Relaxed point defects in GeCdIn3N5 (C2221)

Each is one defect in a periodic cell, named by the atoms that it adds and removes. Nearby atoms may have rearranged, and its site needn't be the most stable one. Unless it was free, the lattice is the bulk crystal's, which may come from another functional.

One interstitial In atom (Cd8Ge8In25N40, charge +2, atomic moments summing to 0.7 μB), loosely relaxed in r2SCAN:
81
Lattice="10.1125 0 0 5.0563 0 9.7189 2.5281 -11.841 0" pbc="T T T"
N 1.269 -4.659 0.042
N 5.938 -0.06 0.033
N 6.433 -9.628 0.169
N 11.489 -9.64 0.192
Ge 7.557 -10.663 1.218
Ge 12.664 -10.683 1.208
In 10.094 -8.429 1.232
In 5.069 -8.332 1.198
In 2.374 -6.059 1.211
In 7.728 -6.079 1.212
In 5.049 -4.398 1.207
In 10.106 -3.386 1.212
In 5.073 -1.776 1.228
Cd 2.3 -0.992 1.222
Cd 7.828 -0.967 1.197
N 3.711 -9.612 2.221
N 8.697 -9.662 2.274
N 8.822 -4.659 2.376
N 4.138 -0.065 2.407
N 11.764 -11.754 2.463
N 11.282 -7.215 2.517
N 6.312 -7.126 2.476
N 3.621 -4.93 2.57
N 11.232 -2.194 2.634
N 6.416 -1.842 2.849
Cd 10.121 -10.778 3.641
Cd 5.058 -10.74 3.63
In 12.656 -8.442 3.627
In 7.572 -8.443 3.674
In 10.11 -5.844 3.677
In 7.602 -3.431 3.65
In 12.654 -3.418 3.665
Ge 10.128 -1.059 3.666
In 5.082 -5.974 3.825
Ge 5.096 -0.943 3.873
N 8.987 -2.153 4.679
N 3.934 -2.145 4.691
N 13.638 -11.821 4.846
N 8.852 -7.154 4.812
N 13.914 -7.245 4.888
N 6.346 -4.631 4.913
N 11.403 -4.644 4.92
N 8.573 -11.69 4.99
N 6.426 -9.653 5.044
N 11.518 -9.637 4.979
Ge 12.66 -10.695 5.996
In 10.1 -8.432 6.007
In 5.063 -8.424 6.139
In 7.582 -5.959 6.074
In 12.64 -5.972 6.066
In 5.051 -3.365 6.086
In 10.113 -3.359 6.06
Cd 7.579 -1.074 6.069
Cd 12.643 -1.032 6.079
Ge 7.558 -10.665 6.159
N 13.795 -9.711 7.127
N 8.699 -9.574 7.147
N 11.635 -11.71 7.172
N 11.371 -7.249 7.249
N 8.822 -4.633 7.228
N 13.866 -4.643 7.223
N 6.597 -11.811 7.302
N 6.302 -7.142 7.336
N 6.183 -2.161 7.463
N 11.232 -2.143 7.461
In 10.086 -5.979 8.311
Ge 10.054 -0.962 8.29
Cd 15.165 -10.779 8.541
Cd 10.095 -10.727 8.482
In 12.644 -8.473 8.458
In 7.562 -8.409 8.532
In 15.144 -5.849 8.473
In 7.561 -3.443 8.494
In 12.622 -3.421 8.486
Ge 5.054 -1.055 8.475
N 8.779 -1.904 9.334
N 14.046 -2.182 9.504
N 13.978 -7.242 9.618
N 11.537 -4.939 9.571
N 8.497 -11.761 9.668
N 8.864 -7.101 9.684

N in place of one Cd atom (Cd7Ge8In24N41, charge +1), loosely relaxed in r2SCAN:
80
Lattice="10.1125 0 0 5.0563 0 9.7189 2.5281 -11.841 0" pbc="T T T"
N 6.349 -4.655 0.068
N 6.435 -9.689 0.191
N 11.577 -9.704 0.196
N 0.92 -0.35 0.456
In 10.03 -3.547 1.049
N 1.325 -1.456 1.07
Ge 7.573 -10.809 1.223
In 5.073 -8.398 1.224
In 10.13 -8.41 1.213
In 2.551 -5.991 1.208
In 7.581 -5.992 1.202
In 5.046 -3.276 1.181
Cd 7.568 -1.059 1.216
Ge 12.598 -10.691 1.391
N 8.713 -9.648 2.217
N 3.69 -9.638 2.313
N 3.787 -4.633 2.328
N 8.851 -4.676 2.384
N 11.258 -1.775 2.366
N 4.128 -0.028 2.421
N 11.546 -11.743 2.5
N 6.313 -7.174 2.489
N 11.378 -7.184 2.475
N 6.221 -2.171 2.626
In 2.574 -3.367 3.527
Cd 5.14 -10.835 3.578
In 5.069 -5.836 3.617
In 7.611 -3.421 3.625
Ge 5.077 -1.048 3.619
Cd 10.013 -10.67 3.725
In 7.59 -8.479 3.651
In 12.652 -8.433 3.695
In 10.136 -5.884 3.651
Ge 10.038 -0.881 3.695
N 9.061 -2.161 4.604
N 3.907 -2.141 4.642
N 8.89 -7.195 4.824
N 13.96 -7.147 4.813
N 11.431 -4.575 4.805
N 13.631 -11.755 4.864
N 6.371 -4.652 4.886
N 6.042 -0.043 4.917
N 6.494 -9.696 5.084
N 11.508 -9.636 5.076
In 12.646 -5.934 6.029
In 5.057 -3.381 6.02
Ge 7.634 -10.781 6.116
Ge 12.655 -10.715 6.106
In 5.086 -8.409 6.059
In 10.119 -8.397 6.134
In 7.611 -5.96 6.071
In 10.146 -3.353 6.058
Cd 7.632 -1.082 6.076
Cd 12.668 -1.036 6.057
N 13.802 -9.638 7.127
N 8.794 -9.755 7.207
N 13.907 -4.661 7.215
N 8.851 -4.639 7.213
N 6.349 -7.204 7.326
N 11.381 -7.13 7.331
N 9.184 -0.012 7.273
N 6.667 -11.833 7.366
N 11.31 -2.15 7.414
N 6.212 -2.217 7.462
In 15.185 -5.908 8.446
Ge 5.013 -1.216 8.438
Cd 15.177 -10.755 8.526
In 7.63 -8.473 8.515
In 12.636 -8.455 8.513
In 10.119 -5.833 8.505
In 12.598 -3.479 8.457
Ge 10.158 -1.094 8.488
Cd 10.181 -10.889 8.594
In 7.644 -3.395 8.559
N 9.039 -2.152 9.479
N 13.985 -2.21 9.517
N 13.631 -11.829 9.699
N 8.899 -7.175 9.669
N 13.948 -7.182 9.663
N 6.373 -4.711 9.716

N in place of one Cd atom (Cd7Ge8In24N41, charge +3), loosely relaxed in r2SCAN:
80
Lattice="10.1125 0 0 5.0563 0 9.7189 2.5281 -11.841 0" pbc="T T T"
N 6.333 -4.643 0.089
N 6.437 -9.683 0.192
N 11.55 -9.694 0.185
N 1.261 -0.25 0.507
In 10.015 -3.598 1.032
Ge 7.552 -10.822 1.216
In 5.081 -8.385 1.21
In 10.092 -8.378 1.211
In 2.546 -6.004 1.202
In 7.574 -5.985 1.203
In 5.015 -3.267 1.181
Cd 7.548 -1.051 1.198
N 1.441 -1.09 1.316
Ge 12.535 -10.52 1.47
N 8.721 -9.676 2.201
N 11.437 -1.893 2.184
N 3.812 -4.673 2.32
N 11.641 -11.818 2.436
N 3.69 -9.576 2.355
N 8.849 -4.675 2.397
N 4.095 -0.039 2.412
N 6.333 -7.194 2.479
N 11.366 -7.183 2.467
N 6.211 -2.165 2.613
Cd 5.136 -10.815 3.583
In 7.599 -8.491 3.638
In 5.092 -5.884 3.609
In 7.579 -3.438 3.607
Ge 5.066 -1.049 3.605
Cd 10.011 -10.672 3.701
In 12.631 -8.371 3.746
In 10.125 -5.895 3.655
In 2.68 -3.514 3.652
Ge 9.917 -0.841 3.842
N 9.027 -2.202 4.629
N 3.922 -2.147 4.658
N 8.891 -7.214 4.816
N 13.961 -7.124 4.847
N 11.416 -4.606 4.836
N 13.627 -11.751 4.863
N 6.384 -4.691 4.869
N 6.038 -0.042 4.894
N 6.479 -9.693 5.061
N 11.496 -9.659 5.062
In 5.066 -3.452 5.985
Cd 12.629 -1.074 6.026
Ge 7.623 -10.77 6.076
Ge 12.65 -10.698 6.122
In 5.088 -8.409 6.06
In 10.107 -8.403 6.129
In 7.622 -5.984 6.063
In 12.637 -5.949 6.082
In 10.149 -3.374 6.088
Cd 7.599 -1.057 6.098
N 13.8 -9.632 7.127
N 8.763 -9.755 7.185
N 8.853 -4.661 7.214
N 13.894 -4.641 7.24
N 6.627 -11.823 7.315
N 6.346 -7.205 7.317
N 11.366 -7.152 7.343
N 9.185 -0.029 7.253
N 6.213 -2.256 7.416
N 11.301 -2.148 7.441
Ge 4.896 -1.324 8.238
In 15.19 -5.91 8.432
Cd 10.218 -10.798 8.508
Cd 15.153 -10.774 8.525
In 7.626 -8.462 8.498
In 12.639 -8.45 8.524
In 10.118 -5.845 8.519
In 12.581 -3.48 8.485
In 7.655 -3.428 8.528
Ge 10.122 -1.102 8.502
N 14.041 -2.165 9.544
N 8.968 -2.127 9.498
N 8.891 -7.186 9.666
N 13.941 -7.158 9.656
N 6.385 -4.712 9.702
N 11.077 0.001 9.697

N in place of one Cd atom (Cd7Ge8In24N41, charge +2, atomic moments summing to 0.7 μB), loosely relaxed in r2SCAN:
80
Lattice="10.1125 0 0 5.0563 0 9.7189 2.5281 -11.841 0" pbc="T T T"
N 1.306 -4.719 0.011
N 6.362 -4.664 0.066
N 6.427 -9.68 0.187
N 11.578 -9.702 0.196
N 0.938 -0.351 0.454
In 10.022 -3.548 1.063
N 1.345 -1.44 1.074
Ge 7.565 -10.787 1.217
In 5.068 -8.391 1.231
In 10.128 -8.417 1.217
In 2.546 -6.005 1.213
In 7.592 -6.005 1.214
In 5.107 -3.355 1.245
Cd 7.573 -1.049 1.221
Ge 12.604 -10.692 1.385
N 8.695 -9.647 2.226
N 3.693 -9.641 2.314
N 3.779 -4.647 2.34
N 8.849 -4.68 2.397
N 11.278 -1.757 2.35
N 4.113 -0.07 2.373
N 11.549 -11.739 2.496
N 6.308 -7.169 2.495
N 11.372 -7.191 2.479
N 6.232 -2.174 2.632
In 2.565 -3.376 3.533
Cd 5.136 -10.853 3.563
In 5.07 -5.846 3.641
In 7.622 -3.425 3.642
Ge 5.072 -1.062 3.614
Cd 10.014 -10.67 3.719
In 7.584 -8.466 3.661
In 12.651 -8.436 3.694
In 10.138 -5.889 3.656
Ge 10.045 -0.879 3.684
N 9.069 -2.156 4.602
N 3.899 -2.146 4.64
N 8.884 -7.183 4.838
N 13.951 -7.149 4.821
N 11.427 -4.575 4.814
N 13.631 -11.763 4.871
N 6.373 -4.646 4.898
N 6.028 -0.043 4.897
N 6.477 -9.71 5.063
N 11.501 -9.636 5.074
In 12.645 -5.933 6.036
In 5.054 -3.378 6.022
Ge 7.62 -10.784 6.101
Ge 12.653 -10.705 6.096
In 5.083 -8.413 6.053
In 10.114 -8.393 6.13
In 7.609 -5.953 6.084
In 10.143 -3.348 6.052
Cd 7.629 -1.075 6.054
Cd 12.666 -1.032 6.053
N 13.798 -9.64 7.127
N 8.772 -9.747 7.186
N 13.904 -4.653 7.221
N 8.852 -4.612 7.242
N 6.344 -7.204 7.32
N 11.377 -7.129 7.331
N 9.17 0 7.273
N 6.661 -11.84 7.358
N 11.29 -2.152 7.443
N 6.22 -2.197 7.457
In 15.175 -5.918 8.446
Ge 5.016 -1.206 8.44
Cd 15.192 -10.733 8.519
In 7.622 -8.468 8.512
In 12.636 -8.45 8.51
In 10.121 -5.843 8.51
In 12.615 -3.474 8.469
In 7.584 -3.425 8.544
Ge 10.198 -1.018 8.462
Cd 10.163 -10.827 8.563
N 9.143 -2.246 9.425
N 13.995 -2.198 9.527
N 13.635 -11.809 9.707
N 8.895 -7.176 9.668
N 13.948 -7.187 9.668

N in place of one Cd atom (Cd7Ge8In24N41, charge +4, atomic moments summing to 0.7 μB), loosely relaxed in r2SCAN:
80
Lattice="10.1125 0 0 5.0563 0 9.7189 2.5281 -11.841 0" pbc="T T T"
N 6.336 -4.659 0.073
N 6.435 -9.67 0.176
N 11.546 -9.693 0.186
N 1.254 -0.246 0.498
In 10.012 -3.605 1.023
Ge 7.598 -10.758 1.159
In 5.077 -8.376 1.207
In 10.097 -8.374 1.208
In 2.542 -6.012 1.199
In 7.577 -5.99 1.195
In 5.028 -3.315 1.176
Cd 7.56 -1.055 1.196
N 1.423 -1.084 1.309
Ge 12.531 -10.52 1.467
N 8.715 -9.672 2.22
N 11.433 -1.881 2.183
N 3.694 -9.582 2.35
N 3.811 -4.689 2.321
N 11.637 -11.812 2.439
N 8.848 -4.678 2.387
N 6.688 -11.8 2.47
N 6.331 -7.192 2.471
N 11.362 -7.189 2.472
N 6.21 -2.175 2.598
Cd 5.093 -10.792 3.619
In 7.6 -8.457 3.645
In 5.095 -5.889 3.613
In 7.584 -3.45 3.603
Cd 10.026 -10.666 3.707
In 12.631 -8.371 3.746
In 10.124 -5.892 3.651
In 2.68 -3.542 3.657
Ge 5.107 -1.111 3.65
Ge 9.909 -0.848 3.837
N 9.016 -2.203 4.628
N 3.915 -2.16 4.661
N 8.888 -7.197 4.824
N 13.96 -7.127 4.845
N 11.409 -4.607 4.842
N 13.621 -11.769 4.87
N 6.384 -4.688 4.867
N 6.038 -0.041 4.879
N 6.476 -9.708 5.031
N 11.498 -9.662 5.064
In 5.072 -3.466 6.002
Cd 12.616 -1.093 6.038
Ge 7.615 -10.78 6.071
Ge 12.649 -10.703 6.125
In 5.086 -8.409 6.055
In 10.104 -8.401 6.12
In 7.622 -5.967 6.076
In 12.634 -5.953 6.08
In 10.141 -3.374 6.086
Cd 7.604 -1.067 6.099
N 13.805 -9.639 7.124
N 8.75 -9.755 7.166
N 8.847 -4.639 7.234
N 13.893 -4.65 7.241
N 6.622 -11.835 7.302
N 6.348 -7.213 7.307
N 11.358 -7.153 7.333
N 9.18 -0.03 7.259
N 6.219 -2.249 7.418
N 11.281 -2.155 7.458
Ge 4.895 -1.325 8.238
In 15.194 -5.918 8.43
Cd 10.213 -10.778 8.487
Cd 15.166 -10.768 8.513
In 7.622 -8.465 8.495
In 12.643 -8.434 8.502
In 10.111 -5.853 8.511
In 12.582 -3.486 8.481
Ge 10.12 -1.092 8.51
In 7.656 -3.409 8.555
N 14.038 -2.169 9.538
N 8.968 -2.092 9.556
N 13.618 -11.836 9.699
N 8.885 -7.192 9.66
N 13.944 -7.166 9.653
N 6.386 -4.716 9.699

N in place of one Ge atom (Cd8Ge7In24N41, charge +1), loosely relaxed in r2SCAN:
80
Lattice="10.1125 0 0 5.0563 0 9.7189 2.5281 -11.841 0" pbc="T T T"
N 8.552 -11.838 0.001
N 1.282 -4.666 0.044
N 6.344 -4.68 0.05
N 3.343 -11.634 0.224
N 6.44 -9.686 0.185
N 11.707 -9.898 0.401
Ge 7.585 -10.772 1.213
N 12.643 -10.747 1.216
In 4.993 -8.471 1.174
In 2.54 -5.964 1.213
In 7.578 -6.026 1.209
In 5.071 -3.352 1.209
In 10.099 -3.393 1.214
Cd 2.495 -1.001 1.192
Cd 7.622 -0.996 1.237
In 10.18 -8.484 1.254
N 3.467 -9.9 2.023
N 11.833 -11.62 2.197
N 8.728 -9.692 2.246
N 3.789 -4.651 2.377
N 8.813 -4.694 2.378
N 4.092 0 2.426
N 6.244 -7.239 2.46
N 11.38 -7.194 2.473
N 11.269 -2.162 2.572
N 6.219 -2.138 2.602
Ge 10.182 -0.984 3.538
Cd 5.051 -10.777 3.599
Cd 10.136 -10.775 3.624
In 12.622 -8.564 3.58
In 7.578 -8.481 3.633
In 5.056 -5.871 3.645
In 10.116 -5.883 3.64
In 7.585 -3.435 3.634
In 12.654 -3.425 3.638
Ge 5.063 -1.07 3.643
N 8.978 -2.057 4.554
N 3.931 -2.163 4.686
N 13.621 -11.804 4.835
N 8.859 -7.19 4.808
N 13.912 -7.243 4.756
N 8.554 -11.835 4.853
N 6.339 -4.653 4.94
N 11.392 -4.65 4.894
N 6.435 -9.679 5.025
N 11.499 -9.69 5.041
In 12.648 -5.987 6.042
In 10.096 -3.317 6.014
Ge 7.583 -10.761 6.063
Ge 12.646 -10.763 6.081
In 5.057 -8.417 6.073
In 10.115 -8.406 6.076
In 7.582 -5.996 6.102
In 5.072 -3.324 6.128
Cd 7.586 -1.052 6.071
Cd 12.642 -1.056 6.075
N 8.734 -9.697 7.105
N 13.788 -9.678 7.121
N 13.903 -4.682 7.239
N 8.821 -4.622 7.216
N 6.603 -11.798 7.31
N 11.675 -11.838 7.293
N 11.365 -7.175 7.335
N 6.32 -7.252 7.391
N 11.243 -2.171 7.462
N 6.186 -2.054 7.583
Cd 10.093 -10.783 8.53
Cd 15.176 -10.773 8.548
In 12.641 -8.478 8.509
In 10.104 -5.855 8.486
In 15.176 -5.901 8.519
In 7.58 -3.413 8.52
In 12.636 -3.448 8.496
Ge 10.116 -1.072 8.503
In 7.613 -8.57 8.565
Ge 4.984 -0.984 8.603
N 8.962 -2.136 9.549
N 14 -2.162 9.563
N 13.975 -7.254 9.697
N 8.857 -7.187 9.657

N in place of one Ge atom (Cd8Ge7In24N41, charge -1), loosely relaxed in r2SCAN:
80
Lattice="10.1125 0 0 5.0563 0 9.7189 2.5281 -11.841 0" pbc="T T T"
N 6.041 -0.014 0.014
N 3.379 -11.497 0.105
N 1.272 -4.661 0.053
N 6.358 -4.668 0.073
N 11.798 -9.809 0.241
N 6.467 -9.688 0.174
N 2.781 -10.438 0.79
Ge 7.599 -10.781 1.219
In 10.2 -8.498 1.229
In 5.073 -8.415 1.166
In 2.532 -5.977 1.199
In 7.616 -6.005 1.214
In 5.043 -3.362 1.216
In 10.111 -3.353 1.23
Cd 2.421 -0.974 1.225
Cd 7.624 -1.023 1.3
N 3.468 -9.866 1.828
N 8.748 -9.69 2.231
N 6.61 -11.84 2.425
N 3.762 -4.67 2.37
N 8.831 -4.671 2.376
N 6.291 -7.208 2.465
N 11.377 -7.212 2.452
N 6.155 -2.199 2.634
N 11.24 -2.153 2.628
N 9.039 -0.066 2.588
In 12.605 -8.616 3.521
Cd 4.998 -10.836 3.597
In 7.6 -8.482 3.626
In 5.049 -5.875 3.63
In 10.129 -5.88 3.622
In 12.629 -3.441 3.638
Cd 10.098 -10.826 3.704
In 7.577 -3.444 3.653
Ge 5.034 -1.1 3.651
Ge 10.02 -1.098 3.674
N 13.901 -7.276 4.696
N 3.892 -2.177 4.696
N 8.868 -7.177 4.797
N 8.99 -2.28 4.764
N 6.309 -4.659 4.927
N 11.417 -4.703 4.905
N 5.983 -0.041 4.886
N 11.075 -0.001 4.857
N 6.425 -9.688 4.989
N 11.532 -9.657 5.068
Ge 7.56 -10.767 6.044
In 5.044 -8.418 6.024
In 12.679 -6.022 6.032
Ge 12.663 -10.764 6.083
In 10.138 -8.377 6.054
In 7.584 -5.96 6.062
In 10.141 -3.439 6.115
In 5.062 -3.333 6.115
Cd 7.598 -1.1 6.065
Cd 12.602 -1.092 6.083
N 8.729 -9.682 7.062
N 13.816 -9.683 7.122
N 13.889 -4.676 7.237
N 6.58 -11.802 7.281
N 6.277 -7.188 7.299
N 11.384 -7.177 7.348
N 8.807 -4.678 7.283
N 9.17 -0.012 7.285
N 11.249 -2.196 7.515
N 6.187 -2.063 7.57
Cd 10.162 -10.736 8.44
In 7.62 -8.427 8.413
Cd 15.181 -10.79 8.546
In 12.676 -8.471 8.503
In 10.136 -5.861 8.514
In 15.176 -5.877 8.505
In 7.571 -3.416 8.53
In 12.665 -3.44 8.533
Ge 10.112 -1.084 8.522
Ge 4.986 -0.974 8.54
N 8.926 -2.113 9.571
N 14.04 -2.121 9.554
N 8.871 -7.194 9.65
N 14.001 -7.245 9.69

N in place of one Ge atom (Cd8Ge7In24N41, charge +2, atomic moments summing to 0.8 μB), relaxed in r2SCAN:
80
Lattice="10.1125 0 0 5.0563 0 9.7189 2.5281 -11.841 0" pbc="T T T"
N 1.281 -4.667 0.04
N 6.345 -4.679 0.05
N 3.331 -11.627 0.242
N 6.435 -9.694 0.186
N 11.718 -9.891 0.397
Ge 7.585 -10.775 1.212
N 12.645 -10.731 1.214
In 5.004 -8.461 1.179
In 10.168 -8.474 1.249
In 2.539 -5.959 1.213
In 7.577 -6.021 1.211
In 5.07 -3.357 1.209
In 10.099 -3.406 1.214
Cd 2.508 -1.006 1.189
Cd 7.607 -1 1.238
N 3.458 -9.894 2.028
N 11.844 -11.618 2.179
N 8.733 -9.7 2.243
N 6.62 -11.838 2.428
N 8.813 -4.693 2.384
N 3.789 -4.65 2.378
N 6.248 -7.238 2.464
N 11.376 -7.195 2.465
N 11.269 -2.157 2.56
N 6.22 -2.138 2.603
Ge 10.194 -0.99 3.545
Cd 5.065 -10.776 3.607
Cd 10.122 -10.779 3.63
In 7.582 -8.48 3.633
In 12.618 -8.544 3.585
In 5.056 -5.87 3.647
In 10.113 -5.887 3.643
In 7.583 -3.437 3.637
In 12.653 -3.427 3.638
Ge 5.059 -1.074 3.641
N 8.986 -2.056 4.555
N 3.93 -2.162 4.686
N 13.629 -11.797 4.827
N 8.861 -7.197 4.812
N 13.913 -7.24 4.759
N 6.34 -4.653 4.94
N 11.392 -4.652 4.889
N 6.029 -0.001 4.858
N 6.444 -9.679 5.031
N 11.496 -9.7 5.025
In 12.648 -5.984 6.045
In 10.1 -3.326 6.019
Ge 7.582 -10.763 6.069
Ge 12.647 -10.763 6.075
In 5.057 -8.414 6.072
In 10.114 -8.411 6.075
In 7.584 -5.995 6.101
In 5.069 -3.33 6.124
Cd 7.586 -1.064 6.073
Cd 12.643 -1.063 6.076
N 8.738 -9.707 7.12
N 13.779 -9.674 7.115
N 13.902 -4.679 7.242
N 8.821 -4.624 7.218
N 6.595 -11.791 7.317
N 11.361 -7.179 7.33
N 9.147 -0.003 7.286
N 6.319 -7.254 7.39
N 11.246 -2.171 7.461
N 6.18 -2.051 7.585
Cd 10.108 -10.787 8.521
Cd 15.163 -10.77 8.537
In 12.635 -8.474 8.509
In 10.107 -5.854 8.486
In 15.175 -5.902 8.516
In 7.58 -3.415 8.518
In 12.637 -3.45 8.498
Ge 10.119 -1.077 8.503
In 7.62 -8.55 8.561
Ge 4.973 -0.99 8.597
N 8.962 -2.136 9.548
N 13.999 -2.155 9.576
N 13.608 -11.835 9.715
N 13.969 -7.252 9.695
N 8.862 -7.187 9.665

N in place of one In atom (Cd8Ge8In23N41, charge +2), loosely relaxed in r2SCAN:
80
Lattice="10.1125 0 0 5.0563 0 9.7189 2.5281 -11.841 0" pbc="T T T"
N 0.949 -0.007 0.004
N 6.285 -4.694 0.053
N 6.471 -9.693 0.189
N 11.508 -9.655 0.191
N 1.526 -4.867 0.495
In 5.027 -8.406 1.136
In 10.142 -8.361 1.133
In 4.974 -3.41 1.132
Ge 7.62 -10.755 1.212
Ge 12.617 -10.782 1.222
In 7.544 -5.988 1.214
Cd 7.548 -1.112 1.223
Cd 2.533 -1.022 1.224
In 10.061 -3.324 1.293
N 2.14 -5.497 1.579
N 3.255 -4.889 2.135
N 3.655 -9.682 2.233
N 8.773 -9.625 2.239
N 11.672 -6.573 2.159
N 6.646 -11.824 2.438
N 8.803 -4.666 2.371
N 9.111 -0.032 2.422
N 6.267 -7.199 2.457
N 6.097 -2.271 2.576
N 11.244 -2.151 2.622
Cd 5.056 -10.769 3.643
In 7.572 -8.481 3.621
In 12.739 -8.423 3.596
In 4.957 -5.944 3.559
In 7.53 -3.451 3.645
Ge 5.041 -1.111 3.633
Cd 10.104 -10.778 3.659
In 10.083 -5.758 3.684
In 12.55 -3.4 3.714
Ge 10.078 -1.072 3.659
N 8.917 -7.188 4.738
N 3.914 -2.235 4.665
N 8.945 -2.202 4.665
N 13.911 -7.168 4.83
N 6.248 -4.72 4.826
N 6.024 -0.068 4.86
N 11.074 -0.014 4.854
N 6.459 -9.676 5.04
N 11.529 -9.612 4.973
N 11.403 -4.671 4.972
Ge 12.647 -10.742 6.043
In 7.559 -5.998 6.014
Ge 7.597 -10.789 6.063
In 5.071 -8.412 6.084
In 10.128 -8.406 6.072
In 12.671 -5.984 6.145
In 5.056 -3.424 6.095
In 10.069 -3.363 6.114
Cd 7.569 -1.111 6.123
Cd 12.633 -1.077 6.084
N 8.735 -9.693 7.069
N 13.789 -9.676 7.096
N 8.783 -4.702 7.223
N 11.674 -11.827 7.262
N 6.322 -7.181 7.337
N 11.376 -7.19 7.333
N 13.946 -4.702 7.34
N 4.113 -0.049 7.284
N 11.245 -2.19 7.487
N 6.204 -2.287 7.554
Cd 10.109 -10.767 8.505
Cd 15.194 -10.784 8.493
In 7.652 -8.456 8.514
In 12.632 -8.494 8.499
In 10.056 -5.95 8.516
In 12.621 -3.47 8.527
Ge 5.066 -1.115 8.522
Ge 10.117 -1.056 8.49
In 15.244 -5.935 8.587
In 7.637 -3.515 8.575
N 14.042 -2.223 9.55
N 8.948 -2.142 9.523
N 8.872 -7.215 9.656
N 13.908 -7.167 9.682
N 11.098 -0.01 9.716

N in place of one In atom (Cd8Ge8In23N41, charge +4, atomic moments summing to 1.3 μB), loosely relaxed in r2SCAN:
80
Lattice="10.1125 0 0 5.0563 0 9.7189 2.5281 -11.841 0" pbc="T T T"
N 3.503 -11.826 0.012
N 1.279 -4.656 0.065
N 6.443 -9.672 0.188
N 11.498 -9.666 0.193
N 5.873 -4.521 0.447
In 2.366 -6.134 1.081
Ge 7.571 -10.768 1.215
Ge 12.637 -10.762 1.219
In 10.098 -8.452 1.222
In 5.052 -8.446 1.216
In 10.104 -3.359 1.215
Cd 7.571 -1.047 1.181
N 5.001 -4.435 1.255
Cd 2.527 -1.041 1.255
In 7.725 -6.147 1.362
N 4.126 -4.554 2.068
N 3.65 -9.661 2.247
N 8.709 -9.681 2.25
N 6.612 -11.826 2.443
N 11.659 -11.834 2.42
N 8.811 -4.658 2.362
N 6.293 -7.208 2.482
N 11.333 -7.175 2.498
N 11.216 -2.152 2.594
N 6.37 -1.973 2.794
Cd 10.11 -10.781 3.649
Cd 5.034 -10.746 3.646
In 12.632 -8.484 3.634
Ge 10.076 -1.052 3.64
In 7.602 -8.543 3.684
In 10.111 -5.858 3.661
In 7.603 -3.466 3.663
Ge 5.035 -0.986 3.691
In 5.191 -6.016 3.816
In 12.522 -3.249 3.786
N 3.941 -2.169 4.671
N 8.963 -2.169 4.672
N 8.861 -7.174 4.801
N 13.887 -7.172 4.818
N 8.535 -11.796 4.9
N 6.344 -4.654 4.928
N 11.402 -4.649 4.897
N 11.064 0 4.851
N 11.502 -9.653 5.028
N 6.42 -9.661 5.07
In 10.112 -8.423 6.049
Ge 7.573 -10.733 6.105
Ge 12.639 -10.739 6.051
In 5.04 -8.412 6.112
In 7.576 -6.011 6.076
In 12.629 -5.961 6.077
In 5.081 -3.344 6.071
In 10.079 -3.347 6.075
Cd 7.577 -1.044 6.076
Cd 12.637 -0.972 6.075
N 13.77 -9.67 7.107
N 8.725 -9.647 7.117
N 8.812 -4.657 7.221
N 13.866 -4.649 7.245
N 6.619 -11.832 7.308
N 11.673 -11.805 7.253
N 11.375 -7.172 7.344
N 6.286 -7.161 7.359
N 6.191 -2.167 7.478
N 11.214 -2.174 7.481
In 9.96 -6.012 8.346
In 12.766 -3.235 8.348
Cd 10.114 -10.765 8.503
Cd 15.161 -10.764 8.519
In 7.546 -8.515 8.488
In 12.629 -8.507 8.506
In 15.142 -5.855 8.498
In 7.55 -3.468 8.483
Ge 5.086 -1.046 8.514
Ge 10.113 -0.997 8.462
N 8.781 -1.983 9.365
N 14.056 -2.143 9.557
N 13.589 -11.839 9.717
N 8.861 -7.196 9.687
N 13.915 -7.184 9.651

N in place of one In atom (Cd8Ge8In23N41, charge -2), loosely relaxed in r2SCAN:
80
Lattice="10.1125 0 0 5.0563 0 9.7189 2.5281 -11.841 0" pbc="T T T"
N 1.231 -4.672 0.001
N 6.037 -0.038 0.04
N 3.454 -11.823 0.058
N 6.34 -4.666 0.085
N 6.453 -9.726 0.279
N 11.441 -9.655 0.269
N 2.129 -5.565 0.649
N 11.901 -6.693 1.002
Cd 2.517 -1.055 1.244
Ge 7.612 -10.782 1.262
Ge 12.595 -10.744 1.277
In 5.015 -8.392 1.263
In 10.137 -8.263 1.283
In 7.552 -5.997 1.262
In 5.033 -3.405 1.272
In 10.075 -3.393 1.301
Cd 7.587 -1.092 1.261
N 8.748 -9.66 2.278
N 3.584 -9.625 2.318
N 6.295 -7.202 2.534
N 8.865 -4.753 2.452
N 3.845 -4.61 2.479
N 4.096 -0.018 2.471
N 9.126 -0.011 2.483
N 11.238 -2.179 2.648
N 6.219 -2.185 2.661
Cd 5.009 -10.766 3.646
In 12.472 -8.335 3.61
In 10.193 -6.086 3.626
In 5.03 -5.855 3.647
In 12.657 -3.482 3.637
Cd 10.107 -10.736 3.707
In 7.579 -8.498 3.692
In 7.586 -3.491 3.689
Ge 5.053 -1.108 3.678
Ge 10.096 -1.09 3.684
N 3.893 -2.159 4.723
N 8.963 -2.193 4.71
N 13.922 -7.214 4.787
N 8.829 -7.205 4.891
N 11.357 -4.706 4.865
N 6.007 -0.03 4.886
N 11.052 -0.009 4.895
N 6.347 -4.676 4.978
N 6.402 -9.712 5.058
N 11.475 -9.655 5.113
In 12.67 -5.964 6.021
Ge 7.548 -10.805 6.089
Ge 12.615 -10.757 6.108
In 5.017 -8.431 6.082
In 7.556 -6.004 6.137
In 5.058 -3.356 6.091
In 10.11 -3.424 6.076
Cd 7.583 -1.052 6.112
Cd 12.607 -1.082 6.109
In 10.077 -8.398 6.213
N 8.65 -9.73 7.102
N 13.752 -9.679 7.149
N 13.867 -4.643 7.229
N 11.658 -11.834 7.344
N 11.442 -7.117 7.273
N 8.826 -4.682 7.282
N 4.054 -0.027 7.337
N 6.243 -7.21 7.376
N 6.19 -2.165 7.524
N 11.22 -2.202 7.5
In 12.529 -8.49 8.536
In 10.124 -5.9 8.541
In 15.051 -5.935 8.507
In 12.626 -3.456 8.529
In 7.616 -3.42 8.515
Ge 10.101 -1.084 8.54
Cd 10.069 -10.689 8.562
Cd 15.148 -10.745 8.555
In 7.547 -8.474 8.57
Ge 5.044 -1.077 8.554
N 9.347 -7.697 9.189
N 8.969 -2.17 9.579
N 14.038 -2.211 9.575
N 13.82 -7.213 9.689
